Relaxed structures from a DFT study of one Mg atom on free-standing monolayer 1H-WSe2 with one W vacancy

They can include metastable forms and reference structures, such as a clean host or a free molecule. Learned potentials proposed many of the starting structures, and made any amorphous part.

A slab (MgSe54W26), relaxed in r2SCAN+rVV10:
81
Lattice="14.8463 8.5715 0 -14.8463 8.5715 0 0 0 17" pbc="T T F"
Se 0.002 2.027 6.831
Se -4.935 4.726 6.83
Se 4.939 4.738 6.831
Se -1.658 4.827 6.806
Se 1.663 4.809 6.822
Se -9.853 7.578 6.824
Se -6.587 7.582 6.828
Se -3.304 7.614 6.833
Se 0.003 7.631 6.833
Se 3.301 7.62 6.827
Se 6.58 7.591 6.833
Se 9.816 7.558 6.806
Se -8.255 10.441 6.83
Se -4.969 10.439 6.827
Se 8.266 10.448 6.83
Se -11.555 10.45 6.846
Se -1.654 10.461 6.831
Se 1.656 10.465 6.83
Se 4.966 10.45 6.828
Se -6.628 13.29 6.833
Se -3.354 13.263 6.822
Se -0.002 13.318 6.846
Se 3.337 13.28 6.824
Se 6.62 13.297 6.835
Se -1.775 16.093 6.831
Se 1.728 16.122 6.825
Se 11.606 10.419 6.881
W 1.686 2.936 8.5
W -1.61 2.986 8.5
W -6.577 5.681 8.5
W -3.304 5.71 8.5
W -0.005 5.732 8.5
W 3.307 5.727 8.5
W 6.58 5.684 8.5
W 11.435 8.438 8.5
W -11.478 8.522 8.499
W -8.226 8.536 8.5
W -4.957 8.547 8.5
W 8.229 8.542 8.5
W -1.653 8.568 8.5
W 1.657 8.57 8.5
W 4.945 8.556 8.5
W -9.898 11.402 8.5
W -6.614 11.388 8.5
W -3.327 11.38 8.5
W 0.002 11.406 8.5
W 3.321 11.392 8.5
W 6.617 11.391 8.5
W 9.911 11.397 8.5
W -4.988 14.246 8.5
W -1.721 14.179 8.5
W 1.706 14.215 8.499
W 4.972 14.249 8.5
Mg -0.001 17.12 8.499
Se 11.606 10.419 10.12
Se 0.002 2.026 10.168
Se -4.936 4.726 10.17
Se 4.939 4.738 10.169
Se -1.658 4.827 10.194
Se 1.663 4.809 10.178
Se -9.853 7.578 10.175
Se -6.587 7.582 10.171
Se -3.304 7.614 10.166
Se 0.003 7.631 10.167
Se 3.301 7.62 10.173
Se 6.58 7.591 10.167
Se 9.816 7.558 10.194
Se -8.255 10.441 10.169
Se -4.969 10.439 10.173
Se 8.266 10.448 10.17
Se -11.555 10.45 10.154
Se -1.654 10.461 10.169
Se 1.656 10.465 10.169
Se 4.966 10.45 10.171
Se -6.628 13.29 10.167
Se -3.354 13.263 10.178
Se -0.002 13.318 10.153
Se 3.337 13.28 10.175
Se 6.62 13.297 10.164
Se -1.774 16.092 10.168
Se 1.728 16.122 10.173

A slab (MgSe54W26), relaxed in r2SCAN+rVV10:
81
Lattice="14.8463 8.5715 0 -14.8463 8.5715 0 0 0 17" pbc="T T F"
Se -3.289 1.899 6.849
Se 0 2.008 6.816
Se -8.218 4.746 6.833
Se 8.215 4.746 6.833
Se -4.936 4.759 6.831
Se -1.657 4.813 6.82
Se 1.655 4.813 6.82
Se 4.934 4.759 6.832
Se -13.073 7.557 6.835
Se -9.826 7.594 6.819
Se -6.576 7.608 6.827
Se -3.294 7.635 6.828
Se -0.001 7.645 6.836
Se 3.292 7.636 6.828
Se 6.573 7.608 6.826
Se 9.824 7.594 6.817
Se 13.071 7.556 6.833
Se -8.253 10.467 6.83
Se -4.963 10.463 6.833
Se -1.647 10.494 6.829
Se 1.645 10.494 6.83
Se 4.961 10.464 6.834
Se 8.251 10.467 6.829
Se -3.369 13.285 6.809
Se 3.367 13.286 6.81
Se 3.287 1.899 6.85
Se -0.001 13.396 6.875
Mg -0.001 0.019 8.498
W -1.665 2.942 8.499
W 1.663 2.942 8.499
W -6.577 5.71 8.5
W -3.298 5.738 8.499
W -0.001 5.738 8.499
W 3.296 5.739 8.5
W 6.575 5.711 8.5
W -11.436 8.54 8.5
W 11.435 8.539 8.499
W -8.212 8.56 8.5
W -4.944 8.565 8.5
W -1.654 8.595 8.499
W 1.651 8.595 8.5
W 4.942 8.565 8.5
W 8.21 8.56 8.499
W -9.898 11.426 8.5
W -6.615 11.415 8.5
W -3.314 11.415 8.5
W -0.001 11.445 8.5
W 3.312 11.415 8.5
W 6.613 11.415 8.5
W 9.896 11.425 8.499
W -1.79 14.246 8.499
W 1.787 14.246 8.5
W -4.985 14.263 8.499
W 4.982 14.263 8.501
Se -3.289 1.899 10.148
Se 3.287 1.9 10.15
Se -0.002 13.396 10.124
Se -0.001 2.008 10.181
Se -8.217 4.746 10.167
Se 8.215 4.746 10.166
Se -4.936 4.758 10.167
Se -1.657 4.812 10.178
Se 1.655 4.813 10.179
Se 4.934 4.759 10.168
Se -13.074 7.557 10.165
Se -9.826 7.594 10.182
Se -6.575 7.608 10.173
Se -3.293 7.635 10.171
Se -0.001 7.644 10.163
Se 3.291 7.636 10.171
Se 6.574 7.608 10.173
Se 9.824 7.594 10.18
Se 13.071 7.557 10.164
Se -8.253 10.467 10.17
Se -4.963 10.464 10.166
Se -1.647 10.494 10.17
Se 1.644 10.494 10.17
Se 4.961 10.464 10.167
Se 8.252 10.467 10.17
Se -3.369 13.286 10.19
Se 3.366 13.286 10.191
